Relaxed point defects in Ti2GeSi (P21/m)

Each is one defect in a periodic cell, named by the atoms that it adds and removes. Nearby atoms may have rearranged, and its site needn't be the most stable one. Unless it was free, the lattice is the bulk crystal's, which may come from another functional.

Cu in place of one Ti atom (CuGe16Si16Ti31), relaxed in r2SCAN:
64
Lattice="5.0237 -7.3502 6.6156 -10.0475 0 -13.2312 0.0325 0 -13.2468" pbc="T T T"
Ge -9.161 -0.882 -23.47
Si -8.209 -0.947 -20.136
Si -6.792 -2.77 -19.567
Ti -4.358 -6.429 -18.79
Ti -4.359 -2.74 -18.77
Ti -6.806 -4.61 -17.78
Ti -6.824 -0.917 -17.785
Ge -4.138 -4.627 -16.855
Ge -9.222 -0.926 -16.881
Ge -4.173 -0.913 -16.894
Ge -5.788 -2.763 -16.236
Ti -3.162 -2.733 -15.309
Cu -3.431 -6.429 -14.966
Ti -5.634 -4.584 -14.353
Ti -5.627 -0.924 -14.358
Si -3.185 -4.562 -13.52
Si -8.235 -0.924 -13.536
Si -3.194 -0.908 -13.518
Si -1.751 -6.429 -12.953
Si -6.805 -2.756 -12.964
Si -1.768 -2.738 -12.952
Ti 0.665 -2.768 -12.155
Ti -4.381 -6.429 -12.125
Ti 0.673 -6.429 -12.147
Ti -4.374 -2.731 -12.119
Ti -6.835 -4.59 -11.176
Ti -1.8 -4.592 -11.17
Ti -6.826 -0.914 -11.196
Ti -1.782 -0.898 -11.165
Ge -4.198 -4.583 -10.266
Ge 0.851 -4.595 -10.278
Ge -4.2 -0.885 -10.257
Ge -0.784 -6.429 -9.602
Ge -5.833 -2.746 -9.598
Ge -0.764 -2.745 -9.621
Ti -3.183 -6.429 -8.712
Ti 1.858 -6.429 -8.693
Ti 1.862 -2.775 -8.693
Ti -3.168 -2.742 -8.709
Ti -5.651 -4.59 -7.731
Ti -0.603 -4.584 -7.742
Ti -5.636 -0.929 -7.716
Ti -0.61 -0.924 -7.738
Si -3.211 -4.584 -6.921
Si 1.829 -4.6 -6.903
Si -3.208 -0.914 -6.912
Si -1.786 -6.429 -6.358
Si 3.261 -6.429 -6.348
Si -1.781 -2.752 -6.349
Ti 0.659 -6.429 -5.528
Ti 0.649 -2.777 -5.503
Ti -1.802 -4.595 -4.581
Ti -1.812 -0.919 -4.561
Ge 0.824 -4.623 -3.641
Ge 4.245 -6.429 -2.989
Ge -0.809 -2.763 -2.982
Ge -0.926 -6.429 -2.943
Ti 1.847 -6.429 -2.086
Ti 1.856 -2.766 -2.093
Ti -0.613 -4.579 -1.1
Ti -0.627 -0.918 -1.115
Si 1.816 -4.595 -0.296
Si 3.243 -6.429 0.272
Ge 4.215 -6.429 3.633

Cu in place of one Ge atom (CuGe15Si16Ti32), relaxed in r2SCAN:
64
Lattice="5.0237 -7.3502 6.6156 -10.0475 0 -13.2312 0.0325 0 -13.2468" pbc="T T T"
Ge -9.219 -0.914 -23.498
Si -8.231 -0.916 -20.143
Si -6.79 -2.751 -19.577
Ti -4.36 -6.431 -18.758
Ti -4.36 -2.761 -18.752
Ti -6.86 -4.59 -17.779
Ti -6.831 -0.916 -17.788
Ge -4.196 -4.599 -16.883
Ge -9.223 -0.922 -16.875
Ge -4.181 -0.921 -16.884
Ge -5.819 -2.757 -16.215
Ti -3.129 -6.431 -15.342
Ti -3.164 -2.769 -15.32
Ti -5.642 -4.596 -14.344
Ti -5.64 -0.914 -14.347
Si -3.207 -4.596 -13.527
Si -8.236 -0.916 -13.517
Si -3.197 -0.924 -13.534
Si -1.762 -6.431 -12.985
Si -1.766 -2.761 -12.961
Si -6.811 -2.753 -12.944
Ti -4.376 -6.431 -12.124
Ti 0.664 -6.431 -12.139
Ti 0.664 -2.752 -12.136
Ti -4.37 -2.739 -12.118
Ti -6.842 -4.597 -11.161
Ti -1.807 -4.597 -11.173
Ti -6.855 -0.917 -11.15
Ti -1.836 -0.923 -11.163
Ge -4.199 -4.59 -10.259
Ge 0.842 -4.591 -10.268
Ge -4.268 -0.855 -10.225
Ge -0.79 -6.431 -9.606
Ge -5.826 -2.752 -9.599
Ge -0.795 -2.756 -9.599
Ti -3.182 -6.431 -8.693
Ti 1.857 -6.431 -8.7
Ti -3.192 -2.745 -8.695
Ti 1.86 -2.744 -8.704
Ti -5.65 -4.592 -7.726
Ti -0.616 -4.599 -7.731
Ti -5.655 -0.909 -7.736
Ti -0.619 -0.916 -7.728
Si -3.212 -4.597 -6.902
Si 1.826 -4.588 -6.918
Si -3.219 -0.922 -6.9
Si -1.779 -6.431 -6.303
Si 3.253 -6.431 -6.342
Si -1.787 -2.759 -6.328
Ti 0.664 -6.431 -5.548
Ti 0.654 -2.773 -5.502
Ti -1.832 -4.595 -4.535
Ti -1.819 -0.915 -4.545
Ge 0.755 -4.657 -3.609
Cu -0.734 -6.431 -3.043
Ge 4.232 -6.431 -2.992
Ge -0.803 -2.761 -2.983
Ti 1.859 -6.431 -2.065
Ti 1.832 -2.768 -2.08
Ti -0.632 -4.604 -1.121
Ti -0.626 -0.92 -1.111
Si 1.805 -4.591 -0.285
Si 3.236 -6.431 0.281
Ge 4.219 -6.431 3.641

Cu in place of one Si atom (CuGe16Si15Ti32), relaxed in r2SCAN:
64
Lattice="5.0237 -7.3502 6.6156 -10.0475 0 -13.2312 0.0325 0 -13.2468" pbc="T T T"
Ge -9.202 -0.918 -23.505
Si -8.227 -0.919 -20.137
Si -6.792 -2.754 -19.577
Ti -4.352 -2.765 -18.759
Ti -4.411 -6.431 -18.742
Ti -6.825 -4.597 -17.791
Ti -6.826 -0.91 -17.781
Ge -4.178 -4.595 -16.889
Ge -9.23 -0.924 -16.89
Ge -4.188 -0.915 -16.889
Ge -5.817 -2.761 -16.219
Ti -3.172 -6.431 -15.316
Ti -3.177 -2.754 -15.312
Ti -5.615 -0.94 -14.355
Ti -5.641 -4.598 -14.346
Si -3.203 -4.594 -13.521
Si -8.2 -0.868 -13.498
Si -3.196 -0.92 -13.522
Si -1.773 -6.431 -12.962
Si -1.768 -2.759 -12.962
Si -6.817 -2.75 -12.957
Ti -4.384 -6.431 -12.136
Ti 0.662 -6.431 -12.145
Ti -4.382 -2.744 -12.133
Ti 0.672 -2.747 -12.144
Ti -6.85 -4.592 -11.17
Ti -1.802 -4.602 -11.166
Ti -1.801 -0.915 -11.175
Ti -6.837 -0.936 -11.149
Ge -4.206 -4.588 -10.274
Ge 0.835 -4.598 -10.273
Ge -4.192 -0.923 -10.255
Ge -0.807 -6.431 -9.553
Ge -5.836 -2.76 -9.582
Ge -0.794 -2.752 -9.604
Ti -3.221 -6.431 -8.738
Ti 1.846 -6.431 -8.697
Ti -3.187 -2.772 -8.682
Ti 1.847 -2.758 -8.697
Ti -5.642 -4.598 -7.72
Ti -0.591 -4.573 -7.739
Ti -5.653 -0.915 -7.725
Ti -0.617 -0.914 -7.73
Si -3.176 -4.645 -6.883
Si 1.828 -4.593 -6.906
Si -3.218 -0.923 -6.904
Cu -1.818 -6.431 -6.364
Si 3.244 -6.431 -6.353
Si -1.793 -2.763 -6.341
Ti 0.667 -6.431 -5.505
Ti 0.641 -2.768 -5.518
Ti -1.827 -0.92 -4.555
Ti -1.813 -4.576 -4.534
Ge 0.832 -4.59 -3.64
Ge -0.817 -6.431 -3.004
Ge 4.227 -6.431 -2.985
Ge -0.813 -2.753 -2.967
Ti 1.837 -6.431 -2.069
Ti 1.837 -2.741 -2.066
Ti -0.629 -4.598 -1.109
Ti -0.618 -0.915 -1.104
Si 1.806 -4.589 -0.288
Si 3.229 -6.431 0.28
Ge 4.203 -6.431 3.637

Bi in place of one Ti atom (BiGe16Si16Ti31), relaxed in r2SCAN:
64
Lattice="5.0237 -7.3502 6.6156 -10.0475 0 -13.2312 0.0325 0 -13.2468" pbc="T T T"
Ge -9.188 -0.961 -23.392
Si -8.206 -0.933 -20.107
Si -6.769 -2.764 -19.551
Bi -4.537 -6.431 -18.922
Ti -4.326 -2.752 -18.743
Ti -6.841 -4.618 -17.774
Ti -6.818 -0.927 -17.772
Ge -9.217 -0.936 -16.872
Ge -4.177 -0.921 -16.883
Ge -4.164 -4.552 -16.776
Ge -5.797 -2.77 -16.216
Ti -3.145 -2.723 -15.279
Ti -3.175 -6.431 -15.234
Ti -5.629 -0.942 -14.38
Ti -5.618 -4.604 -14.31
Si -8.174 -1.017 -13.615
Si -3.183 -4.58 -13.492
Si -3.249 -0.957 -13.525
Si -6.78 -2.791 -12.959
Si -1.768 -6.431 -12.936
Si -1.746 -2.749 -12.935
Ti -4.364 -6.431 -12.117
Ti 0.67 -6.431 -12.126
Ti -4.37 -2.759 -12.115
Ti 0.698 -2.761 -12.128
Ti -6.839 -4.587 -11.151
Ti -1.794 -4.585 -11.156
Ti -6.847 -0.946 -11.196
Ti -1.817 -0.894 -11.159
Ge -4.193 -4.577 -10.257
Ge 0.847 -4.592 -10.267
Ge -4.221 -0.882 -10.281
Ge -0.786 -6.431 -9.601
Ge -5.824 -2.735 -9.595
Ge -0.773 -2.743 -9.6
Ti -3.176 -6.431 -8.731
Ti 1.834 -6.431 -8.707
Ti 1.879 -2.79 -8.663
Ti -3.16 -2.681 -8.734
Ti -5.682 -4.569 -7.757
Ti -0.605 -4.57 -7.764
Ti -5.651 -0.911 -7.713
Ti -0.594 -0.908 -7.695
Si -3.15 -4.495 -7
Si 1.774 -4.555 -6.909
Si -3.213 -0.91 -6.894
Si -1.728 -6.431 -6.422
Si 3.014 -6.431 -6.419
Si -1.757 -2.721 -6.344
Ti 0.605 -6.431 -5.547
Ti 0.654 -2.753 -5.499
Ti -1.823 -4.566 -4.581
Ti -1.815 -0.926 -4.535
Ge 0.803 -4.631 -3.666
Ge -0.864 -6.431 -2.98
Ge -0.8 -2.777 -2.979
Ge 4.199 -6.431 -2.894
Ti 1.864 -2.831 -2.119
Ti 1.813 -6.431 -2.049
Ti -0.628 -4.602 -1.097
Ti -0.658 -0.944 -1.141
Si 1.811 -4.603 -0.278
Si 3.238 -6.431 0.307
Ge 4.217 -6.431 3.635

Bi in place of one Ge atom (BiGe15Si16Ti32), relaxed in r2SCAN:
64
Lattice="5.0237 -7.3502 6.6156 -10.0475 0 -13.2312 0.0325 0 -13.2468" pbc="T T T"
Ge -9.19 -0.921 -23.5
Si -8.22 -0.936 -20.111
Si -6.811 -2.781 -19.545
Ti -4.361 -6.431 -18.764
Ti -4.353 -2.756 -18.763
Ti -6.789 -4.603 -17.801
Ti -6.83 -0.921 -17.774
Ge -4.167 -4.591 -16.885
Ge -9.226 -0.915 -16.879
Ge -4.176 -0.92 -16.885
Ge -5.807 -2.76 -16.217
Ti -3.166 -2.751 -15.3
Ti -3.341 -6.431 -15.201
Ti -5.632 -4.603 -14.353
Ti -5.641 -0.918 -14.349
Si -3.196 -4.577 -13.495
Si -8.241 -0.92 -13.533
Si -3.207 -0.913 -13.528
Si -6.814 -2.783 -12.995
Si -1.78 -6.431 -12.935
Si -1.788 -2.732 -12.93
Ti -4.382 -6.431 -12.124
Ti 0.665 -6.431 -12.136
Ti -4.395 -2.77 -12.145
Ti 0.67 -2.756 -12.147
Ti -6.841 -4.594 -11.175
Ti -1.806 -4.592 -11.159
Ti -6.863 -1.018 -11.243
Ti -1.765 -0.909 -11.186
Ge -4.203 -4.598 -10.263
Ge 0.848 -4.593 -10.269
Ge -4.118 -0.991 -10.314
Ge -0.788 -6.431 -9.6
Ge -5.83 -2.762 -9.587
Ge -0.783 -2.753 -9.602
Ti -3.184 -6.431 -8.695
Ti 1.857 -6.431 -8.699
Ti -3.182 -2.765 -8.694
Ti 1.857 -2.762 -8.684
Ti -5.658 -4.595 -7.72
Ti -0.617 -4.595 -7.734
Ti -0.608 -0.909 -7.738
Ti -5.646 -1.013 -7.624
Si -3.218 -4.592 -6.917
Si 1.816 -4.599 -6.912
Si -3.215 -0.908 -6.91
Si 3.251 -6.431 -6.353
Si -1.79 -2.73 -6.38
Si -1.792 -6.431 -6.339
Ti 0.657 -6.431 -5.525
Ti 0.628 -2.742 -5.53
Ti -1.839 -4.495 -4.627
Ti -1.817 -0.918 -4.56
Ge 0.906 -4.522 -3.699
Ge 4.217 -6.431 -2.997
Ge -0.806 -2.751 -2.972
Bi -0.908 -6.431 -2.932
Ti 1.855 -6.431 -2.089
Ti 1.842 -2.748 -2.079
Ti -0.634 -0.918 -1.104
Ti -0.622 -4.499 -1.008
Si 1.808 -4.604 -0.295
Si 3.235 -6.431 0.276
Ge 4.214 -6.431 3.638

Bi in place of one Si atom (BiGe16Si15Ti32), relaxed in r2SCAN:
64
Lattice="5.0237 -7.3502 6.6156 -10.0475 0 -13.2312 0.0325 0 -13.2468" pbc="T T T"
Ge -9.221 -0.907 -23.506
Si -8.226 -0.913 -20.144
Si -6.798 -2.748 -19.575
Ti -4.395 -6.429 -18.764
Ti -4.364 -2.726 -18.749
Ti -6.835 -4.608 -17.803
Ti -6.821 -0.909 -17.787
Ge -4.197 -4.601 -16.89
Ge -9.21 -0.911 -16.888
Ge -4.176 -0.911 -16.885
Ge -5.818 -2.79 -16.264
Ti -3.168 -6.429 -15.315
Ti -3.17 -2.758 -15.322
Ti -5.641 -4.6 -14.351
Ti -5.594 -1.056 -14.422
Si -8.335 -1.014 -13.56
Si -3.202 -4.596 -13.528
Si -3.2 -0.927 -13.531
Si -1.772 -6.429 -12.96
Si -1.774 -2.76 -12.96
Si -6.815 -2.775 -12.948
Ti -4.378 -6.429 -12.139
Ti 0.662 -6.429 -12.137
Ti -4.377 -2.77 -12.133
Ti 0.66 -2.783 -12.133
Ti -6.842 -4.602 -11.162
Ti -1.797 -4.599 -11.171
Ti -1.811 -0.9 -11.188
Ti -6.868 -1.069 -11.051
Ge -4.187 -4.598 -10.272
Ge 0.847 -4.598 -10.269
Ge -4.206 -0.937 -10.243
Ge -0.789 -6.429 -9.577
Ge -0.795 -2.718 -9.649
Ge -5.808 -2.796 -9.548
Ti -3.207 -6.429 -8.702
Ti 1.864 -6.429 -8.692
Ti -3.166 -2.731 -8.705
Ti 1.854 -2.75 -8.707
Ti -0.57 -4.452 -7.807
Ti -5.684 -4.597 -7.728
Ti -5.656 -0.911 -7.718
Ti -0.617 -0.908 -7.735
Si 1.824 -4.582 -6.915
Si -3.311 -4.495 -6.944
Si -3.221 -0.905 -6.907
Si 3.274 -6.429 -6.364
Bi -1.625 -6.429 -6.251
Si -1.791 -2.733 -6.332
Ti 0.647 -2.739 -5.517
Ti 0.878 -6.429 -5.408
Ti -1.819 -0.906 -4.547
Ti -1.845 -4.439 -4.435
Ge 0.817 -4.571 -3.628
Ge -0.808 -6.429 -2.964
Ge 4.228 -6.429 -2.986
Ge -0.785 -2.712 -2.932
Ti 1.841 -6.429 -2.078
Ti 1.858 -2.778 -2.089
Ti -0.632 -4.597 -1.102
Ti -0.66 -0.911 -1.112
Si 1.803 -4.604 -0.291
Si 3.233 -6.429 0.278
Ge 4.222 -6.429 3.635

P in place of one Ti atom (Ge16PSi16Ti31), relaxed in r2SCAN:
64
Lattice="5.0237 -7.3502 6.6156 -10.0475 0 -13.2312 0.0325 0 -13.2468" pbc="T T T"
Ge -9.22 -0.858 -23.601
Si -8.215 -0.919 -20.138
Si -6.773 -2.758 -19.565
Ti -4.336 -2.702 -18.721
Ti -6.842 -4.576 -17.773
Ti -6.821 -0.927 -17.771
Ge -4.197 -4.655 -16.985
Ge -9.211 -0.909 -16.85
Ge -4.183 -0.906 -16.85
Ge -5.772 -2.778 -16.195
Ti -3.17 -6.431 -15.305
Ti -3.167 -2.764 -15.308
Ti -5.622 -4.622 -14.329
Ti -5.66 -0.907 -14.335
Si -3.192 -4.593 -13.522
Si -3.229 -0.948 -13.522
Si -8.233 -0.949 -13.42
Si -6.778 -2.787 -12.951
Si -1.772 -6.431 -12.946
Si -1.749 -2.755 -12.95
Ti -4.369 -6.431 -12.132
Ti 0.668 -6.431 -12.123
Ti -4.357 -2.769 -12.108
Ti 0.688 -2.81 -12.105
Ti -1.797 -4.585 -11.155
Ti -1.819 -0.936 -11.157
Ti -6.851 -4.581 -11.147
Ti -6.817 -0.966 -11.144
Ge -4.187 -4.603 -10.235
Ge 0.84 -4.607 -10.234
Ge -4.19 -0.915 -10.246
Ge -0.808 -6.431 -9.584
Ge -5.811 -2.761 -9.568
Ge -0.749 -2.734 -9.579
Ti -3.201 -6.431 -8.652
Ti 1.847 -6.431 -8.674
Ti -3.158 -2.762 -8.669
Ti 1.857 -2.748 -8.692
Ti -5.671 -4.624 -7.723
Ti -0.636 -4.605 -7.719
Ti -5.648 -0.909 -7.712
Ti -0.599 -0.89 -7.713
Si 1.795 -4.565 -6.907
Si -3.207 -0.91 -6.898
Si -3.209 -4.564 -6.805
P -4.649 -6.431 -6.338
Si -1.785 -6.431 -6.284
Si 3.126 -6.431 -6.331
Si -1.754 -2.725 -6.335
Ti 0.63 -6.431 -5.52
Ti 0.667 -2.744 -5.492
Ti -1.793 -4.547 -4.528
Ti -1.827 -0.932 -4.532
Ge 0.833 -4.598 -3.631
Ge -0.821 -6.431 -2.975
Ge 4.24 -6.431 -3.011
Ge -0.787 -2.752 -2.952
Ti 1.854 -6.431 -2.06
Ti 1.866 -2.751 -2.053
Ti -0.624 -4.603 -1.096
Ti -0.647 -0.889 -1.107
Si 1.817 -4.603 -0.282
Si 3.24 -6.431 0.303
Ge 4.191 -6.431 3.593

P in place of one Ge atom (Ge15PSi16Ti32), relaxed in r2SCAN:
64
Lattice="5.0237 -7.3502 6.6156 -10.0475 0 -13.2312 0.0325 0 -13.2468" pbc="T T T"
Ge -9.203 -0.917 -23.498
Si -8.228 -0.911 -20.157
Si -6.792 -2.745 -19.589
Ti -4.359 -6.431 -18.751
Ti -4.362 -2.755 -18.752
Ti -6.82 -4.591 -17.792
Ti -6.828 -0.92 -17.792
Ge -4.179 -4.596 -16.883
Ge -9.222 -0.915 -16.881
Ge -4.185 -0.916 -16.887
Ge -5.817 -2.754 -16.212
Ti -3.102 -6.431 -15.348
Ti -3.171 -2.752 -15.314
Ti -5.645 -4.587 -14.342
Ti -5.638 -0.922 -14.339
Si -3.204 -4.602 -13.542
Si -8.245 -0.919 -13.51
Si -3.202 -0.918 -13.52
Si -1.769 -2.768 -12.974
Si -1.779 -6.431 -12.948
Si -6.816 -2.747 -12.932
Ti -4.381 -6.431 -12.141
Ti 0.659 -6.431 -12.143
Ti -4.371 -2.766 -12.139
Ti 0.662 -2.758 -12.136
Ti -6.851 -4.596 -11.165
Ti -1.805 -4.593 -11.176
Ti -1.797 -0.922 -11.177
Ti -6.822 -0.862 -11.124
Ge -4.198 -4.598 -10.265
Ge 0.838 -4.596 -10.271
Ge -4.183 -0.942 -10.276
Ge -0.795 -6.431 -9.593
Ge -5.833 -2.756 -9.592
Ge -0.794 -2.759 -9.597
Ti -3.188 -6.431 -8.685
Ti 1.85 -6.431 -8.692
Ti -3.185 -2.762 -8.685
Ti 1.852 -2.76 -8.699
Ti -5.665 -0.869 -7.77
Ti -5.655 -4.592 -7.72
Ti -0.615 -4.591 -7.723
Ti -0.622 -0.925 -7.726
Si -3.222 -4.594 -6.894
Si 1.822 -4.594 -6.904
Si -3.227 -0.921 -6.907
Si -1.793 -6.431 -6.347
Si 3.25 -6.431 -6.342
Si -1.792 -2.766 -6.317
Ti 0.632 -6.431 -5.483
Ti 0.653 -2.747 -5.524
Ti -1.799 -4.65 -4.509
Ti -1.827 -0.917 -4.549
Ge 0.841 -4.571 -3.66
P -0.795 -6.431 -2.965
Ge 4.223 -6.431 -2.974
Ge -0.809 -2.756 -2.976
Ti 1.784 -6.431 -2.086
Ti 1.839 -2.751 -2.069
Ti -0.641 -4.644 -1.154
Ti -0.632 -0.92 -1.105
Si 1.797 -4.592 -0.291
Si 3.225 -6.431 0.274
Ge 4.212 -6.431 3.641

P in place of one Si atom (Ge16PSi15Ti32), relaxed in r2SCAN:
64
Lattice="5.0237 -7.3502 6.6156 -10.0475 0 -13.2312 0.0325 0 -13.2468" pbc="T T T"
Ge -9.199 -0.917 -23.502
Si -8.222 -0.918 -20.142
Si -6.794 -2.757 -19.572
Ti -4.32 -6.429 -18.765
Ti -4.358 -2.752 -18.753
Ti -6.822 -4.589 -17.784
Ti -6.826 -0.922 -17.789
Ge -4.175 -4.591 -16.886
Ge -9.215 -0.913 -16.869
Ge -4.174 -0.919 -16.883
Ge -5.809 -2.747 -16.203
Ti -3.163 -6.43 -15.31
Ti -3.164 -2.753 -15.308
Ti -5.633 -4.591 -14.343
Ti -5.653 -0.885 -14.323
Si -3.198 -4.592 -13.526
Si -8.253 -0.943 -13.526
Si -3.204 -0.913 -13.522
Si -1.769 -6.43 -12.955
Si -1.771 -2.751 -12.957
Si -6.809 -2.755 -12.95
Ti -4.371 -6.43 -12.132
Ti 0.667 -6.43 -12.136
Ti -4.373 -2.756 -12.131
Ti 0.665 -2.757 -12.139
Ti -6.84 -4.591 -11.163
Ti -1.803 -4.587 -11.174
Ti -6.842 -0.884 -11.195
Ti -1.799 -0.919 -11.17
Ge -4.192 -4.596 -10.255
Ge 0.849 -4.59 -10.268
Ge -4.196 -0.911 -10.27
Ge -0.78 -6.429 -9.618
Ge -0.785 -2.761 -9.588
Ge -5.83 -2.745 -9.6
Ti -3.156 -6.429 -8.652
Ti 1.859 -6.429 -8.694
Ti 1.859 -2.755 -8.694
Ti -3.183 -2.748 -8.693
Ti -5.655 -4.591 -7.722
Ti -0.63 -4.622 -7.708
Ti -5.652 -0.919 -7.717
Ti -0.61 -0.917 -7.729
Si -3.23 -4.565 -6.911
Si 1.819 -4.594 -6.907
Si -3.216 -0.914 -6.903
P -1.787 -6.429 -6.329
Si 3.259 -6.429 -6.334
Si -1.785 -2.753 -6.334
Ti 0.622 -6.429 -5.53
Ti 0.651 -2.752 -5.515
Ti -1.818 -4.623 -4.579
Ti -1.815 -0.917 -4.547
Ge 0.828 -4.598 -3.654
Ge -0.801 -6.429 -2.961
Ge 4.241 -6.429 -2.984
Ge -0.806 -2.763 -2.983
Ti 1.844 -6.43 -2.074
Ti 1.841 -2.761 -2.076
Ti -0.628 -4.589 -1.101
Ti -0.631 -0.916 -1.105
Si 1.808 -4.596 -0.287
Si 3.24 -6.43 0.281
Ge 4.223 -6.429 3.643

Re in place of one Ti atom (Ge16ReSi16Ti31), relaxed in r2SCAN:
64
Lattice="5.0237 -7.3502 6.6156 -10.0475 0 -13.2312 0.0325 0 -13.2468" pbc="T T T"
Ge -9.218 -0.882 -23.539
Si -8.225 -0.919 -20.141
Si -6.796 -2.755 -19.577
Re -4.342 -6.431 -18.91
Ti -4.366 -2.757 -18.751
Ti -6.817 -4.595 -17.799
Ti -6.826 -0.92 -17.792
Ge -4.194 -4.631 -16.923
Ge -9.219 -0.912 -16.882
Ge -4.18 -0.921 -16.879
Ge -5.82 -2.753 -16.21
Ti -3.164 -6.431 -15.306
Ti -3.168 -2.762 -15.311
Ti -5.632 -4.592 -14.351
Ti -5.657 -0.905 -14.331
Si -3.201 -4.594 -13.525
Si -8.239 -0.922 -13.503
Si -3.197 -0.915 -13.523
Si -1.773 -6.431 -12.957
Si -1.772 -2.758 -12.961
Si -6.816 -2.759 -12.945
Ti -4.379 -6.431 -12.147
Ti 0.665 -6.431 -12.131
Ti -4.377 -2.752 -12.132
Ti 0.658 -2.756 -12.135
Ti -6.846 -4.599 -11.17
Ti -1.802 -4.592 -11.176
Ti -6.845 -0.924 -11.162
Ti -1.793 -0.918 -11.183
Ge -4.195 -4.6 -10.267
Ge 0.843 -4.592 -10.263
Ge -4.193 -0.925 -10.254
Ge -0.798 -6.431 -9.599
Ge -5.834 -2.759 -9.594
Ge -0.796 -2.76 -9.594
Ti -3.199 -6.431 -8.666
Ti 1.867 -6.431 -8.684
Ti -3.192 -2.771 -8.672
Ti 1.856 -2.751 -8.695
Ti -5.655 -4.593 -7.72
Ti -0.633 -4.608 -7.715
Ti -5.655 -0.917 -7.72
Ti -0.608 -0.921 -7.736
Si -3.215 -4.591 -6.888
Si 1.827 -4.598 -6.908
Si -3.22 -0.92 -6.898
Si -1.79 -6.431 -6.323
Si 3.283 -6.431 -6.341
Si -1.792 -2.754 -6.33
Ti 0.66 -6.431 -5.505
Ti 0.647 -2.76 -5.517
Ti -1.823 -0.914 -4.554
Ti -1.821 -4.589 -4.547
Ge 0.831 -4.587 -3.639
Ge -0.811 -6.431 -2.975
Ge 4.206 -6.431 -2.957
Ge -0.81 -2.753 -2.979
Ti 1.819 -6.431 -2.062
Ti 1.832 -2.742 -2.057
Ti -0.631 -4.596 -1.105
Ti -0.632 -0.92 -1.104
Si 1.804 -4.593 -0.282
Si 3.233 -6.431 0.271
Ge 4.215 -6.431 3.632

Re in place of one Ge atom (Ge15ReSi16Ti32), relaxed in r2SCAN:
64
Lattice="5.0237 -7.3502 6.6156 -10.0475 0 -13.2312 0.0325 0 -13.2468" pbc="T T T"
Ge -9.231 -0.934 -23.491
Si -8.222 -0.913 -20.155
Si -6.78 -2.735 -19.591
Ti -4.362 -2.738 -18.753
Ti -4.355 -6.429 -18.725
Ti -6.84 -4.57 -17.78
Ti -6.82 -0.903 -17.793
Ge -4.207 -4.574 -16.875
Ge -9.207 -0.884 -16.873
Ge -4.181 -0.906 -16.877
Ge -5.819 -2.731 -16.204
Ti -3.099 -6.429 -15.374
Ti -3.167 -2.737 -15.311
Ti -5.64 -4.594 -14.356
Ti -5.632 -0.898 -14.309
Si -3.198 -4.596 -13.54
Si -8.216 -0.903 -13.48
Si -3.188 -0.928 -13.514
Si -1.763 -6.429 -12.978
Si -6.805 -2.783 -12.963
Si -1.756 -2.773 -12.975
Ti -4.38 -6.429 -12.15
Ti 0.665 -6.429 -12.128
Ti -4.365 -2.792 -12.13
Ti 0.661 -2.77 -12.138
Ti -6.847 -4.612 -11.169
Ti -1.796 -4.605 -11.177
Ti -1.816 -0.938 -11.165
Ti -6.839 -1.059 -11.11
Ge -4.184 -4.624 -10.257
Ge 0.843 -4.603 -10.262
Ge -4.222 -0.942 -10.251
Ge -0.79 -6.429 -9.574
Ge -5.809 -2.833 -9.564
Ge -0.795 -2.777 -9.588
Ti -3.17 -6.429 -8.658
Ti 1.858 -6.429 -8.676
Ti -3.184 -2.78 -8.683
Ti 1.857 -2.771 -8.695
Ti -5.661 -0.854 -7.836
Ti -5.629 -4.614 -7.699
Ti -0.608 -4.61 -7.693
Ti -0.617 -0.914 -7.741
Si -3.192 -4.605 -6.864
Si 1.835 -4.58 -6.898
Si -3.23 -0.913 -6.926
Si 3.263 -6.429 -6.316
Si -1.781 -2.726 -6.347
Si -1.749 -6.429 -6.177
Ti 0.712 -6.429 -5.487
Ti 0.658 -2.717 -5.514
Ti -1.823 -0.896 -4.554
Ti -1.815 -4.449 -4.494
Ge 0.802 -4.566 -3.635
Re -0.889 -6.429 -3.208
Ge 4.209 -6.429 -3.005
Ge -0.785 -2.675 -2.948
Ti 1.791 -6.429 -2.104
Ti 1.84 -2.728 -2.068
Ti -0.638 -4.655 -1.221
Ti -0.605 -0.894 -1.083
Si 1.793 -4.596 -0.31
Si 3.232 -6.429 0.26
Ge 4.218 -6.429 3.653

Re in place of one Si atom (Ge16ReSi15Ti32), relaxed in r2SCAN:
64
Lattice="5.0237 -7.3502 6.6156 -10.0475 0 -13.2312 0.0325 0 -13.2468" pbc="T T T"
Ge -9.183 -0.906 -23.523
Si -8.217 -0.906 -20.125
Si -6.785 -2.737 -19.559
Ti -4.33 -6.429 -18.788
Ti -4.352 -2.737 -18.751
Ti -6.825 -4.61 -17.799
Ti -6.834 -0.895 -17.751
Ge -4.16 -4.603 -16.908
Ge -9.238 -0.934 -16.873
Ge -4.211 -0.908 -16.855
Ge -5.821 -2.803 -16.256
Ti -3.163 -6.429 -15.299
Ti -3.16 -2.776 -15.313
Ti -5.631 -4.613 -14.343
Ti -5.616 -1.103 -14.342
Si -3.193 -4.602 -13.51
Si -8.234 -0.947 -13.536
Si -3.174 -0.933 -13.52
Si -1.764 -6.429 -12.927
Si -6.826 -2.816 -12.922
Si -1.761 -2.772 -12.943
Ti -4.381 -6.429 -12.118
Ti 0.663 -6.429 -12.12
Ti -4.372 -2.77 -12.12
Ti 0.672 -2.771 -12.135
Ti -1.801 -0.899 -11.183
Ti -6.829 -0.848 -11.245
Ti -6.871 -4.612 -11.137
Ti -1.81 -4.613 -11.135
Ge -4.214 -4.574 -10.257
Ge -4.199 -0.915 -10.259
Ge 0.813 -4.601 -10.239
Ge -5.839 -2.733 -9.603
Ge -0.797 -2.705 -9.64
Ge -0.839 -6.429 -9.423
Ti -3.275 -6.429 -8.7
Ti 1.843 -6.429 -8.678
Ti -3.18 -2.711 -8.692
Ti 1.864 -2.732 -8.697
Ti -5.656 -4.573 -7.723
Ti -0.593 -4.406 -7.726
Ti -5.654 -0.909 -7.707
Ti -0.607 -0.896 -7.727
Si -3.21 -4.561 -6.92
Si 1.849 -4.575 -6.904
Si -3.227 -0.891 -6.896
Re -1.608 -6.43 -6.579
Si 3.277 -6.429 -6.369
Si -1.802 -2.693 -6.307
Ti 0.665 -6.429 -5.508
Ti 0.652 -2.738 -5.505
Ti -1.806 -4.661 -4.629
Ti -1.847 -0.896 -4.522
Ge 0.825 -4.593 -3.644
Ge -0.802 -6.429 -2.961
Ge 4.247 -6.429 -2.996
Ge -0.815 -2.776 -2.987
Ti 1.855 -6.429 -2.079
Ti 1.844 -2.797 -2.077
Ti -0.63 -4.6 -1.091
Ti -0.632 -0.935 -1.107
Si 1.797 -4.617 -0.28
Si 3.241 -6.429 0.298
Ge 4.2 -6.429 3.665
